Relaxed surfaces of SbMg2PLi (Immm)

Miller indices refer to the conventional cell with roughly a = 4.3 Å, b = 15.9 Å, c = 6.7 Å. A slab's termination, or an adsorbate's site, needn't be the most stable one. Unless it was free, the lattice is the bulk crystal's, which may come from another functional.

A (101) slab (12 Li, 24 Mg, 12 P and 12 Sb atoms), relaxed in r2SCAN+rVV10 with the first 22 atoms held:
60
Lattice="8.9174 0 0 -1.8813 14.1939 0 0 0 25.1543" pbc="T T F"
Li 0.315 0.635 10.771
Li 3.833 7.732 10.771
Mg 4.021 1.813 11.586
Mg 7.926 4.297 11.586
Mg 7.539 8.91 11.586
Mg 2.526 11.394 11.586
Sb 1.423 2.871 11.719
Sb 4.941 9.968 11.719
P 5.661 3.708 12.577
Li 2.592 5.23 12.577
P -0.476 6.751 12.577
P 0.262 10.805 12.577
Li 6.11 12.326 12.577
P 3.042 13.848 12.577
Sb 0.244 0.491 13.436
Sb 3.762 7.588 13.436
Mg 6.563 1.549 13.569
Mg 6.176 6.162 13.569
Mg 1.164 8.646 13.569
Mg 0.777 13.259 13.569
Li 1.352 2.727 14.383
Li 4.87 9.824 14.383
Sb 3.939 7.825 7.736
Sb 0.222 0.52 7.763
Li 4.022 11.583 7.899
Mg 6.6 6.974 8.314
Mg 7.062 2.314 8.383
Mg 2.917 0.142 8.45
Mg 1.744 9.467 8.476
Li 0.909 3.451 8.902
P 4.753 1.728 9.104
P 7.482 4.75 9.063
P -0.627 8.779 9.081
Li 5.911 9.682 9.062
P 1.934 11.987 9.076
Sb 2.815 5.611 9.313
Sb 6.169 12.546 9.381
Mg 5.134 4.17 10.014
Mg -0.308 11.257 10.02
Mg 0.277 6.588 10.063
Mg 3.718 13.761 10.087
Mg 4.908 3.871 15.091
Mg 0.051 6.289 15.141
Mg -0.415 10.892 15.067
Mg 3.611 13.396 15.134
Sb 2.37 4.848 15.841
Sb 6.052 12.107 15.773
Li 8.191 0.777 16.093
P 5.812 1.68 16.073
P 6.62 5.709 16.091
P 0.432 8.731 16.05
P 1.369 12.666 16.078
Li 4.275 7.008 16.252
Mg 3.441 0.992 16.678
Mg 2.268 10.317 16.704
Mg 7.503 3.485 16.841
Mg 7.04 8.145 16.772
Li -0.719 13.07 17.255
Sb 1.245 2.634 17.418
Sb 4.963 9.939 17.391

A (101) slab (6 Li, 12 Mg, 6 P and 6 Sb atoms), relaxed in r2SCAN+rVV10 with the first 10 atoms held:
30
Lattice="7.9211 0 0 -3.9605 7.9896 0 0 0 24.34" pbc="T T F"
Li 7.212 0 10.771
Mg 4.511 2.797 11.586
Mg 0.551 5.193 11.586
Sb 4.717 0 11.719
Li 2.084 0 12.577
P 2.084 3.425 12.577
P -1.876 4.565 12.577
Sb 7.373 0 13.436
Mg -0.343 2.797 13.569
Mg 3.618 5.193 13.569
Li 1.79 0 6.809
Sb 7.191 0 7.696
Mg 6.556 2.705 8.402
Mg 2.595 5.284 8.402
Li 4.598 0 8.971
P 4.241 3.491 9.046
P 0.281 4.499 9.046
Sb 1.719 0 9.458
Mg 1.887 2.77 10.067
Mg -2.074 5.219 10.067
Li 4.782 0 14.538
Mg 2.234 2.74 15.166
Mg -1.726 5.25 15.166
Sb 2.328 0 15.747
P -0.127 3.494 16.06
P 3.834 4.496 16.06
Li 7.46 0 16.288
Mg 5.474 2.68 16.757
Mg 1.514 5.309 16.757
Sb 4.718 0 17.397

A (110) slab (6 Li, 12 Mg, 6 P and 6 Sb atoms), relaxed in r2SCAN+rVV10 with the first 12 atoms held:
30
Lattice="6.6521 0 0 -3.326 8.2739 0 0 0 26.7779" pbc="T T F"
Li 0 7.715 11.313
Li 3.326 7.715 11.313
P 0 2.748 12.203
Mg 1.826 4.455 12.662
Mg 4.826 4.455 12.662
Sb -1.581 7.156 13.389
Sb 1.581 7.156 13.389
Mg 1.5 1.583 14.116
Mg 5.152 1.583 14.116
P 3.326 3.29 14.575
Li 0 6.598 15.465
Li 3.326 6.598 15.465
Li 0 1.593 7.368
P 0 3.832 8.341
Sb -1.448 8.27 8.85
Sb 1.448 8.27 8.85
Mg -1.641 5.513 9.053
Mg 1.641 5.513 9.053
Mg 1.491 2.572 10.039
Mg 5.162 2.572 10.039
P 3.326 4.303 10.534
P 0 1.724 16.251
Mg 1.863 3.436 16.769
Mg 4.789 3.436 16.769
Mg 1.723 0.518 17.708
Mg 4.929 0.518 17.708
Sb -1.488 6.029 17.87
Sb 1.488 6.029 17.87
P 3.326 2.2 18.475
Li 0 4.683 19.673
